Relaxed structures: P21212 Pd7Se4(100) on I4/mmm MoSi2(001)

2 cells of Pd7Se4(100) on 10 of MoSi2(001), with [001] along [130]; the film is strained by −1.8% and −4.9% in the plane and +5.7% along its normal. The learned potential PET-MAD placed the film on the substrate, for up to three pairs of terminations. DFT then relaxed up to 6 Å on each side of the interface, with the rest of the substrate held and the rest of the film rigid, and the same atoms of each slab alone.

The interface (30 Mo, 56 Pd, 32 Se and 60 Si atoms), relaxed in r2SCAN+rVV10:
178
Lattice="3.1979 9.5937 0 -9.5937 3.1979 0 0 0 40.32" pbc="T T F"
Si -1.597 1.596 7.318
Si -7.992 4.794 7.318
Si -4.794 4.794 7.318
Si -1.597 4.794 7.318
Si -7.992 7.992 7.318
Si -4.794 7.992 7.318
Si -1.597 7.992 7.318
Si 1.601 7.992 7.318
Si -4.794 11.19 7.318
Si -1.597 11.19 7.318
Mo -6.396 3.196 8.558
Mo -3.198 3.196 8.558
Mo 0 3.196 8.558
Mo -6.396 6.394 8.558
Mo -3.198 6.394 8.558
Mo 0 6.394 8.558
Mo -6.396 9.592 8.558
Mo -3.198 9.592 8.558
Mo 0 9.592 8.558
Mo 3.198 9.592 8.558
Si -1.599 1.598 9.814
Si -7.994 4.795 9.814
Si -4.796 4.795 9.814
Si -1.599 4.795 9.814
Si 1.599 4.796 9.814
Si -4.796 7.993 9.814
Si -1.599 7.993 9.814
Si 1.599 7.993 9.814
Si -4.796 11.191 9.814
Si -1.599 11.191 9.814
Si 0 0 11.118
Si -6.396 3.198 11.118
Si -3.198 3.198 11.118
Si 0 3.198 11.118
Si -6.396 6.396 11.118
Si -3.198 6.396 11.118
Si 0 6.396 11.118
Si -6.396 9.594 11.118
Si -3.198 9.594 11.118
Si 0 9.594 11.118
Mo -4.797 1.599 12.389
Mo -1.599 1.599 12.389
Mo -7.995 4.797 12.389
Mo -4.797 4.797 12.389
Mo -1.599 4.797 12.389
Mo 1.599 4.797 12.389
Mo -4.797 7.995 12.389
Mo -1.599 7.995 12.389
Mo 1.599 7.995 12.389
Mo -4.797 11.193 12.389
Si -9.589 3.207 13.689
Si -6.395 3.203 13.659
Si -3.213 3.199 13.69
Si 0 3.201 13.684
Si -6.393 6.399 13.68
Si -3.196 6.388 13.685
Si -0.009 6.396 13.685
Si -6.393 9.586 13.686
Si -3.187 9.596 13.694
Si -0.011 9.593 13.703
Si -1.646 1.626 15
Si -8.007 4.819 14.982
Si -4.8 4.796 15.003
Si -1.585 4.795 15.008
Si 1.596 4.819 14.99
Si -4.757 7.988 15.019
Si 1.609 8.007 14.978
Si -4.793 11.189 14.987
Si -1.601 11.188 15.03
Si -1.637 7.977 15.052
Mo -6.426 3.223 16.189
Mo 0.004 0.029 16.286
Mo -3.225 3.213 16.27
Mo 0.019 3.195 16.283
Mo -6.403 6.417 16.262
Mo -3.218 6.356 16.288
Mo 0.001 6.388 16.264
Mo -6.354 9.588 16.282
Mo -3.19 9.603 16.303
Mo -0.013 9.574 16.355
Si 1.722 7.961 17.385
Si -1.643 1.604 17.466
Si 1.582 4.8 17.544
Si -1.549 4.87 17.535
Si -4.74 11.382 17.478
Si -4.828 1.798 17.594
Si -5.076 4.749 17.594
Si -7.882 4.857 17.578
Si -4.828 7.814 17.57
Si -1.794 7.861 17.625
Pd 0.137 7.595 18.933
Pd -4.661 9.668 18.932
Pd -0.847 3.186 19.009
Pd -3.379 4.343 19.05
Pd -6.363 2.979 19.061
Pd -1.744 9.681 19.132
Pd -3.382 7.12 19.325
Se -0.468 0.619 19.48
Se 1.509 5.652 19.797
Pd -8.003 5.14 19.892
Se -5.94 6.373 20.401
Pd -2.561 1.446 20.776
Se -4.838 11.207 20.857
Pd -1.049 6.211 20.965
Se -1.928 3.906 21.136
Se -0.145 8.716 21.134
Pd -5.258 4.273 21.296
Pd 0.672 4.048 21.439
Pd 2.37 8.712 21.391
Pd -3.909 9.153 21.653
Se -4.805 1.986 21.859
Se -3.16 6.92 22.031
Pd -6.468 8.193 21.988
Pd -7.804 3.605 22.175
Se 0.708 2.332 23.151
Pd -3.071 3.144 23.163
Se 2.287 7.025 23.158
Pd -1.377 8.073 23.21
Pd -1.269 1.059 23.526
Pd 0.257 5.855 23.583
Pd -4.24 5.513 23.753
Pd -2.624 10.389 23.794
Se -6.041 7.162 24.403
Pd -5.268 9.531 24.409
Se -1.606 4.623 24.481
Se 0.103 9.459 24.516
Se -4.462 11.992 24.471
Pd -6.888 4.774 24.56
Pd 1.065 3.738 25.12
Pd 2.664 8.535 25.12
Pd -3.905 1.918 25.368
Pd -2.306 6.715 25.368
Se -4.766 4.114 25.727
Se -3.167 8.911 25.727
Pd -1.347 2.701 25.872
Pd 0.252 7.498 25.872
Pd -6.624 2.924 26.738
Pd -5.025 7.721 26.738
Se -0.606 0.627 26.862
Se 0.993 5.423 26.862
Pd -8.218 5.059 27.258
Pd -6.619 9.856 27.258
Pd -3.751 5.419 27.484
Pd -2.152 10.216 27.484
Pd -2.695 1.436 28.115
Se -1.903 3.817 28.144
Se -6.339 6.24 28.102
Pd -1.096 6.233 28.115
Se -0.304 8.614 28.144
Se -4.74 11.037 28.102
Pd 0.532 3.961 28.79
Pd 2.131 8.757 28.79
Pd -5.633 4.171 29.056
Pd -4.034 8.967 29.056
Se -4.763 2.003 29.465
Pd -8.225 3.357 29.502
Se -3.164 6.8 29.465
Pd -6.626 8.154 29.502
Pd -2.905 3.335 30.434
Pd -1.306 8.132 30.434
Se 0.46 2.196 30.45
Se 2.059 6.993 30.45
Pd -1.582 1.052 30.848
Pd 0.017 5.849 30.848
Pd -4.299 5.482 31.217
Pd -2.7 10.279 31.217
Pd -6.965 4.601 31.673
Pd -5.366 9.398 31.673
Se -6.213 7.081 31.751
Se -4.614 11.878 31.751
Pd 0.973 3.771 32.179
Se -1.485 4.432 32.161
Pd 2.572 8.568 32.179
Se 0.114 9.229 32.161
Pd -3.901 1.937 32.482
Pd -2.302 6.734 32.482
Se -4.971 4.014 33.013
Se -3.372 8.811 33.013

The strained slab of P21212 Pd7Se4(100) alone (56 Pd and 32 Se atoms), relaxed in r2SCAN+rVV10:
88
Lattice="3.1979 9.5937 0 -9.5937 3.1979 0 0 0 28" pbc="T T F"
Pd -0.624 2.974 6.988
Pd 0.975 7.77 6.989
Se -0.809 0.429 7.125
Se 0.791 5.226 7.125
Se -6.002 5.345 7.434
Se -4.403 10.145 7.434
Pd -8.262 4.526 7.861
Pd -6.662 9.323 7.861
Pd -6.405 2.636 8.304
Pd -4.807 7.431 8.303
Pd -2.533 1.321 8.747
Pd -0.934 6.118 8.746
Se -1.822 3.735 8.95
Pd -4.202 4.577 8.94
Se -0.224 8.532 8.949
Pd -2.605 9.373 8.94
Pd 0.782 3.905 9.252
Pd 2.38 8.701 9.252
Pd -6.524 5.549 9.829
Pd -4.926 10.347 9.829
Se -4.688 2.042 9.883
Se -3.089 6.84 9.882
Pd -8.15 3.371 10.335
Pd -6.55 8.167 10.335
Se 0.726 2.361 11.131
Se 2.325 7.157 11.131
Pd -2.963 3.244 11.161
Pd -1.364 8.04 11.161
Pd -1.276 1.064 11.467
Pd 0.323 5.86 11.467
Pd -4.254 5.612 11.71
Pd -2.655 10.408 11.71
Se -1.519 4.685 12.474
Pd -6.908 4.784 12.547
Se -6.068 7.183 12.527
Se 0.079 9.482 12.474
Pd -5.309 9.581 12.547
Se -4.469 11.979 12.527
Pd 1.059 3.768 13.122
Pd 2.657 8.565 13.122
Pd -3.911 1.947 13.37
Pd -2.312 6.744 13.37
Se -4.773 4.143 13.729
Se -3.174 8.94 13.729
Pd -1.354 2.73 13.874
Pd 0.245 7.527 13.874
Pd -6.63 2.954 14.739
Pd -5.031 7.751 14.739
Se -0.612 0.656 14.864
Se 0.987 5.453 14.864
Pd -8.224 5.088 15.26
Pd -6.625 9.885 15.26
Pd -3.758 5.448 15.485
Pd -2.159 10.245 15.485
Pd -2.701 1.465 16.117
Se -1.909 3.846 16.146
Se -6.345 6.269 16.104
Pd -1.103 6.262 16.117
Se -0.31 8.643 16.146
Se -4.746 11.066 16.104
Pd 0.526 3.99 16.792
Pd 2.125 8.787 16.792
Pd -5.639 4.2 17.058
Pd -4.04 8.997 17.058
Se -4.77 2.033 17.467
Pd -8.231 3.387 17.503
Se -3.171 6.83 17.467
Pd -6.632 8.184 17.503
Pd -2.911 3.364 18.436
Pd -1.312 8.161 18.436
Se 0.454 2.225 18.452
Se 2.053 7.022 18.452
Pd -1.588 1.081 18.85
Pd 0.011 5.878 18.85
Pd -4.305 5.511 19.219
Pd -2.707 10.308 19.219
Pd -6.972 4.63 19.675
Pd -5.373 9.427 19.675
Se -6.219 7.11 19.753
Se -4.62 11.907 19.753
Pd 0.967 3.8 20.18
Se -1.491 4.462 20.163
Pd 2.566 8.597 20.18
Se 0.108 9.259 20.163
Pd -3.908 1.967 20.484
Pd -2.309 6.764 20.484
Se -4.977 4.044 21.015
Se -3.378 8.841 21.015

The interface (30 Mo, 56 Pd, 32 Se and 60 Si atoms), relaxed in r2SCAN+rVV10:
178
Lattice="3.1979 9.5937 0 -9.5937 3.1979 0 0 0 38.4" pbc="T T F"
Si -1.597 1.596 6.502
Si -7.992 4.794 6.502
Si -4.794 4.794 6.502
Si -1.597 4.794 6.502
Si -7.992 7.992 6.502
Si -4.794 7.992 6.502
Si -1.597 7.992 6.502
Si 1.601 7.992 6.502
Si -4.794 11.19 6.502
Si -1.597 11.19 6.502
Mo -6.396 3.196 7.742
Mo -3.198 3.196 7.742
Mo 0 3.196 7.742
Mo -6.396 6.394 7.742
Mo -3.198 6.394 7.742
Mo 0 6.394 7.742
Mo -6.396 9.592 7.742
Mo -3.198 9.592 7.742
Mo 0 9.592 7.742
Mo 3.198 9.592 7.742
Si -1.599 1.598 8.998
Si -7.994 4.795 8.998
Si -4.796 4.795 8.998
Si -1.599 4.795 8.998
Si 1.599 4.796 8.998
Si -4.796 7.993 8.998
Si -1.599 7.993 8.998
Si 1.599 7.993 8.998
Si -4.796 11.191 8.998
Si -1.599 11.191 8.998
Si 0 0 10.301
Si -6.396 3.198 10.301
Si -3.198 3.198 10.301
Si 0 3.198 10.301
Si -6.396 6.396 10.301
Si -3.198 6.396 10.301
Si 0 6.396 10.301
Si -6.396 9.594 10.301
Si -3.198 9.594 10.301
Si 0 9.594 10.301
Mo -4.797 1.599 11.573
Mo -1.599 1.599 11.573
Mo -7.995 4.797 11.573
Mo -4.797 4.797 11.573
Mo -1.599 4.797 11.573
Mo 1.599 4.797 11.573
Mo -4.797 7.995 11.573
Mo -1.599 7.995 11.573
Mo 1.599 7.995 11.573
Mo -4.797 11.193 11.573
Si -0.007 0.002 12.865
Si -6.388 3.187 12.873
Si -3.185 3.19 12.868
Si -0.013 3.191 12.867
Si -6.408 6.392 12.872
Si -3.188 6.395 12.879
Si 0 6.399 12.864
Si -6.402 9.588 12.857
Si -3.192 9.603 12.869
Si 0.011 9.613 12.884
Si -4.754 1.594 14.188
Si -8.018 4.769 14.157
Si -4.809 4.803 14.192
Si -1.59 4.802 14.183
Si 1.563 4.791 14.169
Si -4.79 7.965 14.163
Si -1.568 8.022 14.192
Si 1.587 8.012 14.179
Si -4.813 11.195 14.152
Si -1.594 1.613 14.27
Mo 0.034 3.22 15.433
Mo -0.001 6.433 15.445
Mo -6.425 9.564 15.42
Mo -3.2 9.598 15.443
Mo -6.376 12.747 15.426
Mo -6.395 3.169 15.491
Mo -3.2 3.232 15.457
Mo -6.416 6.362 15.526
Mo -3.217 6.399 15.52
Mo 0.035 9.602 15.503
Si -8.066 4.714 16.608
Si -4.91 8.049 16.607
Si -4.906 4.731 16.696
Si -1.427 4.851 16.664
Si 1.585 4.87 16.693
Si 1.72 7.923 16.718
Si -1.562 8.02 16.674
Si -4.839 11.153 16.657
Si -1.602 11.16 16.723
Si -1.972 2.319 17.344
Pd -3.114 4.48 18.134
Pd 1.89 9.848 18.071
Pd -3.297 8.278 18.195
Pd 0.215 2.47 18.273
Pd 0.011 7.87 18.316
Se -6.681 5.855 18.418
Pd 0.097 5.14 18.468
Pd -5.705 3.549 18.649
Se -4.877 10.306 18.816
Se -1.439 10.938 19.121
Se -3.39 6.324 19.744
Pd -2.57 2.38 19.821
Pd -6.926 11.061 19.907
Se -9.185 3.781 20.017
Se -7.593 8.71 20.054
Pd -5.681 7.139 20.269
Pd -4.059 11.826 20.462
Pd -1.376 7.237 20.595
Se -0.9 3.925 20.721
Pd -2.703 9.56 20.829
Pd -4.285 4.404 20.938
Se 0.53 8.671 20.875
Pd -0.149 1.959 21.972
Se -4.634 8.516 22.037
Se -6.257 3.651 22.094
Pd 1.292 6.654 22.101
Pd -7.109 5.837 22.439
Pd -5.607 10.649 22.481
Pd 0.62 10.444 22.575
Pd -1.087 5.492 22.676
Se -3.468 5.353 23.33
Pd -2.622 7.814 23.319
Se -1.802 10.181 23.264
Se -6.342 12.764 23.349
Pd -4.236 3.004 23.427
Se -7.888 7.879 23.386
Pd -5.258 7.05 23.987
Pd -3.659 11.847 23.987
Pd -0.146 3.491 24.238
Pd 1.453 8.288 24.238
Se -2.147 2.244 24.589
Se -0.548 7.041 24.589
Pd -8.164 4.528 24.738
Pd -6.565 9.325 24.738
Pd -2.917 4.311 25.596
Pd -1.318 9.108 25.596
Se -6.318 5.738 25.729
Se -4.719 10.535 25.729
Pd -5.473 3.559 26.121
Pd -3.874 8.355 26.121
Pd -0.523 5.388 26.353
Pd 1.076 10.185 26.353
Se -9.3 3.995 27.048
Se -3.079 6.278 26.974
Pd -8.481 6.36 26.966
Se -7.701 8.792 27.048
Se -1.48 11.075 26.974
Pd -6.882 11.157 26.966
Pd -5.796 7.216 27.614
Pd -4.197 12.012 27.614
Pd -2.88 2.725 27.93
Pd -1.281 7.522 27.93
Se -0.871 3.925 28.349
Se 0.728 8.721 28.349
Pd -4.484 4.921 28.37
Pd -2.885 9.718 28.37
Se -6.402 3.791 29.342
Se -4.803 8.588 29.342
Pd -0.2 1.761 29.38
Pd 1.399 6.558 29.38
Pd -7.286 5.998 29.519
Pd -5.687 10.795 29.519
Pd -1.026 5.664 30.081
Pd 0.573 10.461 30.081
Pd -4.251 3.142 30.586
Se -3.52 5.496 30.619
Pd -2.652 7.939 30.586
Se -1.921 10.293 30.619
Pd -5.384 6.99 31.133
Se -7.75 7.901 31.077
Pd -3.785 11.787 31.133
Se -6.151 12.698 31.077
Pd -0.27 3.515 31.472
Pd 1.329 8.312 31.472
Se -2.321 2.388 31.93
Pd -7.893 4.888 31.863
Se -0.722 7.185 31.93
Pd -6.294 9.684 31.863

The strained slab of P21212 Pd7Se4(100) alone (56 Pd and 32 Se atoms), relaxed in r2SCAN+rVV10:
88
Lattice="3.1979 9.5937 0 -9.5937 3.1979 0 0 0 28" pbc="T T F"
Se -3.974 1.876 7.079
Se -6.542 5.811 7.408
Se -4.714 10.572 7.467
Pd -5.41 3.745 7.776
Pd -3.767 8.466 8.014
Pd -2.576 3.649 8.059
Pd -1.241 9.348 8.08
Se -2.957 6.132 8.232
Pd -0.443 5.522 8.286
Pd -1.997 1.016 8.567
Se -9.163 3.99 8.799
Se -7.629 8.818 8.759
Pd -6.707 11.111 8.84
Pd -8.454 6.352 8.858
Pd -7.199 2.405 9.261
Pd -5.751 7.15 9.251
Pd -4.327 2.066 9.707
Se -1.036 3.802 9.945
Pd -4.416 4.93 9.943
Pd -1.547 7.385 9.86
Se 0.503 8.684 9.866
Pd -2.942 9.725 10.235
Pd -0.209 1.788 11.002
Pd 1.408 6.68 10.959
Se -6.259 3.694 11.075
Se -4.765 8.399 11.086
Pd -7.176 5.87 11.445
Pd -5.557 10.612 11.449
Pd -0.979 5.494 11.712
Pd 0.563 10.336 11.663
Se -3.432 5.393 12.277
Pd -4.257 3.036 12.392
Pd -2.672 7.812 12.423
Se -7.959 7.924 12.368
Se -1.85 10.2 12.379
Se -6.301 12.656 12.395
Pd -5.271 7.019 13.022
Pd -3.672 11.816 13.022
Pd -0.159 3.46 13.272
Pd 1.44 8.257 13.272
Se -2.16 2.213 13.624
Se -0.561 7.01 13.624
Pd -8.177 4.497 13.773
Pd -6.578 9.294 13.773
Pd -2.93 4.28 14.631
Pd -1.331 9.077 14.631
Se -6.331 5.707 14.764
Se -4.732 10.504 14.764
Pd -5.486 3.528 15.155
Pd -3.887 8.325 15.155
Pd -0.536 5.357 15.388
Pd 1.063 10.154 15.388
Se -3.092 6.248 16.009
Pd -8.495 6.33 16
Se -1.493 11.044 16.009
Pd -6.896 11.126 16
Se -9.313 3.964 16.083
Se -7.714 8.761 16.083
Pd -5.81 7.185 16.649
Pd -4.211 11.982 16.649
Pd -2.893 2.694 16.965
Pd -1.294 7.491 16.965
Se -0.884 3.894 17.384
Pd -4.497 4.89 17.405
Se 0.715 8.691 17.384
Pd -2.898 9.687 17.405
Pd -0.213 1.73 18.414
Se -6.416 3.76 18.376
Pd 1.386 6.527 18.414
Se -4.817 8.557 18.376
Pd -7.299 5.968 18.554
Pd -5.7 10.764 18.554
Pd -1.04 5.634 19.116
Pd 0.559 10.43 19.116
Pd -4.264 3.111 19.621
Pd -2.665 7.908 19.621
Se -3.533 5.465 19.654
Se -1.934 10.262 19.654
Se -7.764 7.871 20.112
Se -6.165 12.667 20.112
Pd -5.397 6.959 20.168
Pd -3.798 11.756 20.168
Pd -0.283 3.484 20.506
Pd 1.316 8.281 20.506
Pd -7.906 4.857 20.897
Pd -6.307 9.654 20.897
Se -2.335 2.357 20.965
Se -0.735 7.154 20.965

The interface (30 Mo, 56 Pd, 32 Se and 60 Si atoms), relaxed in r2SCAN+rVV10:
178
Lattice="3.1979 9.5937 0 -9.5937 3.1979 0 0 0 40.32" pbc="T T F"
Si -1.597 1.596 7.327
Si -7.992 4.794 7.327
Si -4.794 4.794 7.327
Si -1.597 4.794 7.327
Si -7.992 7.992 7.327
Si -4.794 7.992 7.327
Si -1.597 7.992 7.327
Si 1.601 7.992 7.327
Si -4.794 11.19 7.327
Si -1.597 11.19 7.327
Mo -6.396 3.196 8.567
Mo -3.198 3.196 8.567
Mo 0 3.196 8.567
Mo -6.396 6.394 8.567
Mo -3.198 6.394 8.567
Mo 0 6.394 8.567
Mo -6.396 9.592 8.567
Mo -3.198 9.592 8.567
Mo 0 9.592 8.567
Mo 3.198 9.592 8.567
Si -1.599 1.598 9.823
Si -7.994 4.795 9.823
Si -4.796 4.795 9.823
Si -1.599 4.795 9.823
Si 1.599 4.796 9.823
Si -4.796 7.993 9.823
Si -1.599 7.993 9.823
Si 1.599 7.993 9.823
Si -4.796 11.191 9.823
Si -1.599 11.191 9.823
Si 0 0 11.127
Si -6.396 3.198 11.127
Si -3.198 3.198 11.127
Si 0 3.198 11.127
Si -6.396 6.396 11.127
Si -3.198 6.396 11.127
Si 0 6.396 11.127
Si -6.396 9.594 11.127
Si -3.198 9.594 11.127
Si 0 9.594 11.127
Mo -4.797 1.599 12.398
Mo -1.599 1.599 12.398
Mo -7.995 4.797 12.398
Mo -4.797 4.797 12.398
Mo -1.599 4.797 12.398
Mo 1.599 4.797 12.398
Mo -4.797 7.995 12.398
Mo -1.599 7.995 12.398
Mo 1.599 7.995 12.398
Mo -4.797 11.193 12.398
Si -0.008 0.006 13.666
Si -6.383 3.198 13.69
Si -3.19 3.205 13.704
Si -0.012 3.196 13.706
Si -6.396 6.392 13.697
Si -3.184 6.38 13.69
Si -0.018 6.385 13.706
Si -6.416 9.591 13.682
Si -3.176 9.607 13.684
Si -0.011 9.597 13.694
Si -4.791 8.011 14.947
Si -4.816 11.188 14.948
Si -1.629 1.582 15.016
Si -7.975 4.82 14.968
Si -4.786 4.753 15.018
Si 1.554 4.766 15.015
Si -1.622 7.998 15.029
Si 1.588 7.98 15.001
Si -4.732 1.626 15.067
Si -1.591 4.821 15.108
Mo 3.19 9.581 16.194
Mo -6.391 3.186 16.252
Mo -3.161 3.183 16.339
Mo -0.02 3.16 16.312
Mo -6.377 6.404 16.268
Mo -3.233 6.402 16.294
Mo -0.008 9.548 16.321
Mo -6.415 9.58 16.31
Mo -3.2 9.658 16.255
Mo -0.006 6.42 16.357
Si -4.704 8.097 17.336
Si -8.02 4.757 17.413
Si -4.936 11.243 17.394
Si 1.483 4.749 17.493
Si 1.772 8.101 17.539
Si -1.536 1.419 17.576
Si -4.78 4.62 17.564
Si -1.841 8.026 17.607
Si -4.443 1.538 17.818
Si -1.702 5.291 17.918
Pd -1.601 3.248 18.944
Pd -4.928 6.551 18.965
Pd 0.01 8.092 18.985
Pd -3.314 11.375 18.953
Se -6.435 8.667 19.059
Se -7.819 3.875 19.525
Se -2.958 8.972 19.782
Se -4.495 4.303 19.996
Pd -2.459 5.541 20.345
Se 2.243 8.517 20.333
Pd -1.034 10.378 20.313
Pd -0.329 1.353 20.472
Se 0.598 3.717 20.459
Pd 1.383 6.207 20.566
Pd -5.337 10.055 20.762
Pd -6.823 5.448 20.932
Se -2.475 2.15 21.342
Se -0.816 6.984 21.372
Pd -5.691 2.849 21.546
Pd -3.954 7.604 21.512
Pd 1.507 9.72 22.511
Pd -0.055 4.929 22.555
Se -4.463 11.451 22.575
Se -5.975 6.825 22.662
Pd -8.555 4.058 22.945
Pd -6.935 8.961 22.994
Pd -2.442 3.852 23.147
Pd -0.838 8.663 23.177
Se 0.31 2.95 23.878
Se -4.835 3.645 23.86
Se 1.862 7.808 23.892
Se -3.216 8.451 23.886
Pd -2.432 10.876 23.945
Pd -4.012 6.082 23.959
Pd -6.67 5.325 24.485
Pd -5.058 10.12 24.527
Pd -1.536 1.749 24.771
Pd 0.063 6.546 24.771
Se -1.938 5.299 25.122
Se -0.339 10.096 25.122
Pd -7.955 7.583 25.272
Pd -6.356 12.38 25.272
Pd -4.307 2.569 26.13
Pd -2.708 7.366 26.13
Se -7.708 3.996 26.263
Se -6.109 8.793 26.263
Pd -5.264 6.613 26.654
Pd -3.664 11.41 26.654
Pd -1.913 3.646 26.886
Pd -0.314 8.443 26.886
Pd -0.252 1.404 27.539
Se 0.547 3.823 27.545
Se -4.541 4.514 27.54
Pd 1.347 6.2 27.539
Se 2.146 8.62 27.545
Se -2.942 9.311 27.54
Pd -7.138 5.467 28.176
Pd -5.539 10.264 28.176
Pd -2.703 5.747 28.48
Pd -1.104 10.544 28.48
Se -2.275 2.153 28.883
Se -0.676 6.949 28.883
Pd -5.931 3.105 28.95
Pd -4.332 7.902 28.95
Pd 0.048 4.752 29.841
Pd 1.647 9.549 29.841
Pd -8.687 4.286 29.983
Se -6.218 6.806 30.03
Pd -7.088 9.083 29.983
Se -4.619 11.603 30.03
Pd -2.34 3.87 30.618
Pd -0.741 8.667 30.618
Se -4.899 3.685 31.194
Pd -4.081 6.104 31.234
Se -3.3 8.482 31.194
Pd -2.482 10.9 31.234
Se 0.424 2.917 31.613
Se 2.023 7.713 31.613
Pd -6.862 4.989 31.778
Pd -5.263 9.786 31.778
Pd -1.48 1.455 32.074
Pd 0.119 6.252 32.074
Pd -7.319 7.716 32.228
Pd -5.72 12.513 32.228
Se -2.115 5.304 32.682
Se -0.517 10.101 32.682
Pd -3.449 3.013 33.031
Pd -1.85 7.81 33.031

The strained slab of P21212 Pd7Se4(100) alone (56 Pd and 32 Se atoms), relaxed in r2SCAN+rVV10:
88
Lattice="3.1979 9.5937 0 -9.5937 3.1979 0 0 0 28" pbc="T T F"
Se -7.854 3.874 7.009
Se -6.256 8.671 7.009
Pd -5.217 6.561 7.503
Pd -3.618 11.358 7.503
Pd -1.878 3.625 7.778
Se -4.364 4.261 7.774
Pd -0.279 8.422 7.778
Se -2.766 9.058 7.774
Pd -0.248 1.269 8.335
Se 0.51 3.748 8.316
Pd 1.351 6.066 8.335
Se 2.109 8.544 8.316
Pd -7.167 5.351 8.792
Pd -5.568 10.148 8.792
Pd -2.868 5.694 9.09
Pd -1.27 10.491 9.09
Se -2.459 2.087 9.525
Pd -5.806 3.162 9.492
Se -0.86 6.884 9.525
Pd -4.206 7.959 9.492
Pd 0.092 4.886 10.528
Se -6.08 6.719 10.525
Pd 1.691 9.683 10.528
Se -4.482 11.516 10.525
Pd -8.515 4.109 10.948
Pd -6.916 8.906 10.948
Pd -2.343 3.843 11.194
Pd -0.744 8.64 11.194
Se -4.803 3.699 11.793
Pd -4 6.124 11.831
Se -3.204 8.496 11.793
Pd -2.401 10.921 11.831
Se 0.325 2.951 11.905
Se 1.924 7.748 11.905
Pd -6.622 5.341 12.502
Pd -5.023 10.137 12.502
Pd -1.521 1.762 12.762
Pd 0.078 6.559 12.762
Se -1.924 5.313 13.113
Se -0.325 10.109 13.113
Pd -7.941 7.596 13.263
Pd -6.342 12.393 13.263
Pd -4.293 2.582 14.12
Pd -2.694 7.379 14.12
Se -7.694 4.01 14.254
Se -6.095 8.806 14.254
Pd -5.249 6.627 14.645
Pd -3.65 11.424 14.645
Pd -1.899 3.659 14.877
Pd -0.3 8.456 14.877
Pd -0.237 1.417 15.53
Se 0.561 3.836 15.536
Se -4.527 4.528 15.531
Pd 1.362 6.214 15.53
Se 2.16 8.633 15.536
Se -2.928 9.324 15.531
Pd -7.124 5.481 16.167
Pd -5.525 10.278 16.167
Pd -2.689 5.76 16.471
Pd -1.09 10.557 16.471
Se -2.261 2.166 16.873
Pd -5.916 3.118 16.941
Se -0.662 6.963 16.873
Pd -4.317 7.915 16.941
Pd 0.062 4.766 17.832
Pd 1.661 9.562 17.832
Pd -8.673 4.3 17.974
Se -6.204 6.82 18.021
Pd -7.074 9.096 17.974
Se -4.605 11.617 18.021
Pd -2.326 3.883 18.609
Pd -0.727 8.68 18.609
Se -4.885 3.699 19.185
Pd -4.067 6.117 19.225
Se -3.286 8.496 19.185
Pd -2.468 10.914 19.225
Se 0.438 2.93 19.604
Se 2.037 7.727 19.604
Pd -6.848 5.003 19.769
Pd -5.249 9.8 19.769
Pd -1.466 1.469 20.064
Pd 0.133 6.266 20.064
Pd -7.305 7.729 20.219
Pd -5.706 12.526 20.219
Se -2.101 5.317 20.673
Se -0.502 10.114 20.673
Pd -3.435 3.027 21.021
Pd -1.836 7.824 21.021
